Relaxed structures from a DFT study of CO2 adsorbed on Si-terminated TaSi2(10-12)

They can include metastable forms and reference structures, such as a clean host or a free molecule. Learned potentials proposed many of the starting structures, and made any amorphous part.

A slab (CO2Si60Ta27), relaxed in rev-vdW-DF2 with the first 45 atoms held:
90
Lattice="14.3049 0 0 -4.6427 10.6756 0 0 0 22.5" pbc="T T F"
Si 10.787 1.638 6
Si 6.519 2.264 6.038
Si -0.298 5.197 6
Si 9.74 5.822 6.038
Si 2.923 8.755 6
Si -1.344 9.381 6.038
Si 13.721 0.529 6.488
Si 2.636 4.087 6.488
Si 5.857 7.646 6.488
Ta 8.317 0.564 6.88
Si 4.068 1.101 6.86
Ta 11.538 4.123 6.88
Si 7.289 4.66 6.86
Ta 0.454 7.681 6.88
Si 10.509 8.218 6.86
Ta 0.257 3.004 7.31
Ta 3.478 6.563 7.31
Ta 6.698 10.121 7.31
Ta 1.67 0.107 7.74
Ta 4.891 3.665 7.74
Ta 8.112 7.224 7.74
Si 9.069 3.049 7.759
Si -2.015 6.607 7.759
Si 1.205 10.166 7.759
Si 12.182 1.921 8.132
Si 1.098 5.48 8.132
Si 4.319 9.038 8.132
Si 6.761 2.045 8.581
Si 2.493 2.671 8.62
Si 9.981 5.604 8.581
Si 5.714 6.229 8.62
Si -1.103 9.162 8.581
Si 8.935 9.788 8.62
Si 9.695 0.936 9.069
Si -1.389 4.494 9.069
Si 1.831 8.053 9.069
Si 0.042 1.508 9.442
Si 3.263 5.067 9.442
Si 6.483 8.625 9.442
Ta 4.291 0.971 9.461
Ta 7.512 4.53 9.461
Ta 10.733 8.088 9.461
Ta 10.536 3.411 9.891
Ta -0.548 6.97 9.891
Ta 2.672 10.528 9.891
Ta 11.95 0.51 10.3
Si 5.031 3.436 10.294
Ta 0.856 4.072 10.292
Si 8.283 7.002 10.34
Ta 4.096 7.629 10.333
Si -2.816 10.561 10.308
Si 8.194 2.316 10.684
Si 11.408 5.875 10.686
Si 0.32 9.439 10.695
Si 2.694 2.462 11.248
Si 12.765 3.08 11.168
Si 6.006 6.024 11.155
Si 1.7 6.621 11.163
Si 9.179 9.608 11.237
Si 4.92 10.185 11.177
Si 5.64 1.331 11.714
Si 8.858 4.904 11.705
Si -2.206 8.469 11.697
Ta 0.284 1.426 12.024
Ta 6.763 8.516 12.045
Ta 3.539 4.959 12.065
Si 10.381 1.952 12.223
Si -0.688 5.491 12.213
Si 2.506 9.07 12.182
Ta 6.508 3.725 12.348
Ta 3.315 0.225 12.374
Ta 9.771 7.388 12.423
Ta 7.918 0.909 12.823
Ta 11.11 4.505 12.846
Ta 0.051 8.032 12.84
Si 12.178 0.337 12.931
Si 1.139 3.868 12.929
Si 4.341 7.448 12.988
Si 4.12 2.605 13.238
Si -3.645 9.817 13.242
Si 12.805 2.722 13.583
Si 8.825 3.334 13.627
Si 6.095 5.881 13.57
Si 1.796 6.322 13.58
Si -2.223 6.903 13.626
O 8.042 7.689 13.634
Si 4.945 9.812 13.609
Si 1.003 10.429 13.629
C 7.425 6.853 14.602
O 7.794 6.823 15.737

A slab (CO2Si60Ta27), relaxed in rev-vdW-DF2 with the first 45 atoms held:
90
Lattice="14.3049 0 0 -4.6427 10.6756 0 0 0 22.5" pbc="T T F"
Si 10.787 1.638 6
Si 6.519 2.264 6.038
Si -0.298 5.197 6
Si 9.74 5.822 6.038
Si 2.923 8.755 6
Si -1.344 9.381 6.038
Si 13.721 0.529 6.488
Si 2.636 4.087 6.488
Si 5.857 7.646 6.488
Ta 8.317 0.564 6.88
Si 4.068 1.101 6.86
Ta 11.538 4.123 6.88
Si 7.289 4.66 6.86
Ta 0.454 7.681 6.88
Si 10.509 8.218 6.86
Ta 0.257 3.004 7.31
Ta 3.478 6.563 7.31
Ta 6.698 10.121 7.31
Ta 1.67 0.107 7.74
Ta 4.891 3.665 7.74
Ta 8.112 7.224 7.74
Si 9.069 3.049 7.759
Si -2.015 6.607 7.759
Si 1.205 10.166 7.759
Si 12.182 1.921 8.132
Si 1.098 5.48 8.132
Si 4.319 9.038 8.132
Si 6.761 2.045 8.581
Si 2.493 2.671 8.62
Si 9.981 5.604 8.581
Si 5.714 6.229 8.62
Si -1.103 9.162 8.581
Si 8.935 9.788 8.62
Si 9.695 0.936 9.069
Si -1.389 4.494 9.069
Si 1.831 8.053 9.069
Si 0.042 1.508 9.442
Si 3.263 5.067 9.442
Si 6.483 8.625 9.442
Ta 4.291 0.971 9.461
Ta 7.512 4.53 9.461
Ta 10.733 8.088 9.461
Ta 10.536 3.411 9.891
Ta -0.548 6.97 9.891
Ta 2.672 10.528 9.891
Ta 11.95 0.515 10.298
Si 5.028 3.433 10.292
Ta 0.856 4.069 10.291
Ta 4.083 7.62 10.314
Si -2.821 10.557 10.311
Si 8.288 7.014 10.37
Si 8.194 2.317 10.689
Si 11.419 5.867 10.683
Si 0.32 9.436 10.688
Si 6.006 6.014 11.116
Si 2.696 2.46 11.242
Si 12.764 3.082 11.169
Si 1.694 6.617 11.158
Si 4.926 10.178 11.178
Si 9.137 9.588 11.278
Si 5.652 1.331 11.709
Si 8.855 4.919 11.722
Si -2.195 8.434 11.689
Ta 0.287 1.431 12.019
Ta 3.528 4.949 12.052
Ta 6.723 8.469 12.098
Si 10.377 1.944 12.217
Si -0.686 5.481 12.21
Si 2.505 9.075 12.182
Ta 3.342 0.226 12.363
Ta 6.499 3.735 12.353
Ta 9.786 7.398 12.493
Ta 7.919 0.909 12.833
Ta 11.123 4.49 12.838
Ta 0.053 8.029 12.837
Si 12.152 0.304 12.932
Si 1.141 3.859 12.934
Si 4.272 7.433 12.957
Si 4.125 2.606 13.227
Si -3.56 9.874 13.178
Si 6.044 5.902 13.531
Si 12.786 2.677 13.579
Si 8.836 3.333 13.634
Si 1.78 6.305 13.573
Si -2.177 6.875 13.646
Si 4.913 9.785 13.611
Si 1.008 10.427 13.636
C 7.659 7.603 13.943
O 8.882 7.782 14.329
O 7.001 6.707 14.723

A slab (CO2Si60Ta27), relaxed in rev-vdW-DF2 with the first 45 atoms held:
90
Lattice="14.3049 0 0 -4.6427 10.6756 0 0 0 22.5" pbc="T T F"
Si 10.787 1.638 6
Si 6.519 2.264 6.038
Si -0.298 5.197 6
Si 9.74 5.822 6.038
Si 2.923 8.755 6
Si -1.344 9.381 6.038
Si 13.721 0.529 6.488
Si 2.636 4.087 6.488
Si 5.857 7.646 6.488
Ta 8.317 0.564 6.88
Si 4.068 1.101 6.86
Ta 11.538 4.123 6.88
Si 7.289 4.66 6.86
Ta 0.454 7.681 6.88
Si 10.509 8.218 6.86
Ta 0.257 3.004 7.31
Ta 3.478 6.563 7.31
Ta 6.698 10.121 7.31
Ta 1.67 0.107 7.74
Ta 4.891 3.665 7.74
Ta 8.112 7.224 7.74
Si 9.069 3.049 7.759
Si -2.015 6.607 7.759
Si 1.205 10.166 7.759
Si 12.182 1.921 8.132
Si 1.098 5.48 8.132
Si 4.319 9.038 8.132
Si 6.761 2.045 8.581
Si 2.493 2.671 8.62
Si 9.981 5.604 8.581
Si 5.714 6.229 8.62
Si -1.103 9.162 8.581
Si 8.935 9.788 8.62
Si 9.695 0.936 9.069
Si -1.389 4.494 9.069
Si 1.831 8.053 9.069
Si 0.042 1.508 9.442
Si 3.263 5.067 9.442
Si 6.483 8.625 9.442
Ta 4.291 0.971 9.461
Ta 7.512 4.53 9.461
Ta 10.733 8.088 9.461
Ta 10.536 3.411 9.891
Ta -0.548 6.97 9.891
Ta 2.672 10.528 9.891
Ta 11.948 0.516 10.291
Si 5.061 3.451 10.326
Ta 0.863 4.075 10.302
Si 8.276 7.003 10.32
Ta 4.097 7.627 10.303
Si -2.817 10.556 10.305
Si 8.185 2.327 10.695
Si 11.397 5.877 10.692
Si 0.319 9.441 10.691
Si 2.695 2.442 11.196
Si 12.783 3.084 11.166
Si 1.69 6.651 11.178
Si 9.15 9.58 11.242
Si 4.902 10.207 11.164
Si 5.937 5.999 11.352
Si 5.636 1.375 11.725
Si -2.202 8.483 11.706
Si 8.795 4.91 11.83
Ta 0.289 1.408 12.022
Ta 3.479 4.959 12.019
Ta 6.727 8.571 11.998
Si 10.424 1.915 12.158
Si -0.677 5.485 12.203
Si 2.527 9.04 12.205
Ta 3.324 0.223 12.371
Ta 9.8 7.354 12.378
Ta 6.499 3.747 12.539
Ta 7.918 0.906 12.831
Ta 11.133 4.475 12.837
Ta 0.052 8.041 12.839
Si 12.218 0.285 12.935
Si 1.144 3.821 12.945
Si 4.317 7.387 12.936
Si 3.961 2.645 13.248
Si -3.716 9.781 13.237
Si 7.493 6.493 13.312
Si 12.803 2.678 13.571
Si 8.984 3.179 13.64
Si 1.647 6.19 13.586
Si -2.207 6.875 13.61
Si 4.946 9.786 13.574
Si 1.012 10.435 13.622
O 6.289 4.405 14.458
C 6.779 5.586 14.881
O 6.734 5.985 16.019

A slab (CO2Si60Ta27), relaxed in rev-vdW-DF2 with the first 45 atoms held:
90
Lattice="14.3049 0 0 -4.6427 10.6756 0 0 0 22.5" pbc="T T F"
Si 10.787 1.638 6
Si 6.519 2.264 6.038
Si -0.298 5.197 6
Si 9.74 5.822 6.038
Si 2.923 8.755 6
Si -1.344 9.381 6.038
Si 13.721 0.529 6.488
Si 2.636 4.087 6.488
Si 5.857 7.646 6.488
Ta 8.317 0.564 6.88
Si 4.068 1.101 6.86
Ta 11.538 4.123 6.88
Si 7.289 4.66 6.86
Ta 0.454 7.681 6.88
Si 10.509 8.218 6.86
Ta 0.257 3.004 7.31
Ta 3.478 6.563 7.31
Ta 6.698 10.121 7.31
Ta 1.67 0.107 7.74
Ta 4.891 3.665 7.74
Ta 8.112 7.224 7.74
Si 9.069 3.049 7.759
Si -2.015 6.607 7.759
Si 1.205 10.166 7.759
Si 12.182 1.921 8.132
Si 1.098 5.48 8.132
Si 4.319 9.038 8.132
Si 6.761 2.045 8.581
Si 2.493 2.671 8.62
Si 9.981 5.604 8.581
Si 5.714 6.229 8.62
Si -1.103 9.162 8.581
Si 8.935 9.788 8.62
Si 9.695 0.936 9.069
Si -1.389 4.494 9.069
Si 1.831 8.053 9.069
Si 0.042 1.508 9.442
Si 3.263 5.067 9.442
Si 6.483 8.625 9.442
Ta 4.291 0.971 9.461
Ta 7.512 4.53 9.461
Ta 10.733 8.088 9.461
Ta 10.536 3.411 9.891
Ta -0.548 6.97 9.891
Ta 2.672 10.528 9.891
Ta 11.948 0.517 10.302
Si 5.056 3.451 10.318
Ta 0.874 4.074 10.298
Si 8.268 7.001 10.309
Ta 4.086 7.633 10.294
Si -2.812 10.567 10.315
Si 8.181 2.319 10.694
Si 11.402 5.882 10.692
Si 0.326 9.443 10.694
Si 12.777 3.088 11.176
Si 5.931 6.026 11.248
Si 1.683 6.647 11.164
Si 9.134 9.562 11.216
Si 4.916 10.206 11.175
Si 2.689 2.44 11.337
Si 8.881 4.925 11.707
Si -2.223 8.472 11.719
Si 5.612 1.354 11.786
Ta 0.274 1.405 12.029
Ta 3.506 5.007 12
Ta 6.728 8.528 12.022
Si 10.41 1.924 12.206
Si -0.69 5.482 12.204
Si 2.557 9.036 12.18
Ta 6.574 3.8 12.377
Ta 9.768 7.344 12.381
Ta 3.324 0.172 12.45
Ta 7.914 0.918 12.844
Ta 11.137 4.479 12.839
Ta 0.057 8.025 12.834
Si 12.229 0.26 12.944
Si 1.093 3.848 12.933
Si 4.349 7.4 12.936
Si 4.239 2.865 13.24
Si 7.372 6.226 13.238
Si -3.829 9.777 13.236
Si 12.747 2.636 13.583
Si 8.877 3.317 13.609
Si 1.725 6.231 13.576
Si -2.208 6.869 13.625
Si 4.91 9.771 13.579
Si 1.063 10.35 13.628
C 3.255 1.043 14.542
O 3.77 2.313 14.779
O 2.788 0.396 15.455

A slab (CO2Si60Ta27), relaxed in rev-vdW-DF2 with the first 45 atoms held:
90
Lattice="14.3049 0 0 -4.6427 10.6756 0 0 0 22.5" pbc="T T F"
Si 10.787 1.638 6
Si 6.519 2.264 6.038
Si -0.298 5.197 6
Si 9.74 5.822 6.038
Si 2.923 8.755 6
Si -1.344 9.381 6.038
Si 13.721 0.529 6.488
Si 2.636 4.087 6.488
Si 5.857 7.646 6.488
Ta 8.317 0.564 6.88
Si 4.068 1.101 6.86
Ta 11.538 4.123 6.88
Si 7.289 4.66 6.86
Ta 0.454 7.681 6.88
Si 10.509 8.218 6.86
Ta 0.257 3.004 7.31
Ta 3.478 6.563 7.31
Ta 6.698 10.121 7.31
Ta 1.67 0.107 7.74
Ta 4.891 3.665 7.74
Ta 8.112 7.224 7.74
Si 9.069 3.049 7.759
Si -2.015 6.607 7.759
Si 1.205 10.166 7.759
Si 12.182 1.921 8.132
Si 1.098 5.48 8.132
Si 4.319 9.038 8.132
Si 6.761 2.045 8.581
Si 2.493 2.671 8.62
Si 9.981 5.604 8.581
Si 5.714 6.229 8.62
Si -1.103 9.162 8.581
Si 8.935 9.788 8.62
Si 9.695 0.936 9.069
Si -1.389 4.494 9.069
Si 1.831 8.053 9.069
Si 0.042 1.508 9.442
Si 3.263 5.067 9.442
Si 6.483 8.625 9.442
Ta 4.291 0.971 9.461
Ta 7.512 4.53 9.461
Ta 10.733 8.088 9.461
Ta 10.536 3.411 9.891
Ta -0.548 6.97 9.891
Ta 2.672 10.528 9.891
Ta 11.948 0.513 10.299
Si 5.057 3.447 10.315
Ta 0.865 4.071 10.297
Si 8.267 6.997 10.31
Ta 4.09 7.616 10.287
Si -2.808 10.564 10.324
Si 8.183 2.326 10.692
Si 11.398 5.889 10.698
Si 0.319 9.43 10.691
Si 2.704 2.451 11.24
Si 12.771 3.087 11.172
Si 1.69 6.632 11.172
Si 9.143 9.572 11.233
Si 4.928 10.198 11.173
Si 5.932 6.009 11.256
Si 5.635 1.365 11.716
Si 8.868 4.919 11.718
Si -2.223 8.504 11.733
Ta 0.269 1.41 12.013
Ta 3.495 4.972 12.02
Ta 6.735 8.518 12.024
Si 10.414 1.916 12.216
Si -0.696 5.478 12.219
Si 2.597 8.995 12.164
Ta 6.555 3.779 12.403
Ta 9.761 7.35 12.381
Ta 3.305 0.273 12.506
Ta 7.935 0.908 12.815
Ta 11.134 4.473 12.839
Ta 0.052 8.006 12.825
Si 12.225 0.255 12.944
Si 1.09 3.811 12.934
Si 4.361 7.366 12.934
Si 7.368 6.223 13.248
Si 4.198 2.794 13.253
Si -3.795 9.788 13.254
Si 12.742 2.631 13.578
Si 8.879 3.296 13.613
Si 1.662 6.168 13.584
Si -2.212 6.88 13.626
Si 4.9 9.741 13.577
Si 1.046 10.318 13.583
O 3.563 1.532 14.145
C 5.495 0.279 15.359
O 5.579 0.507 16.483
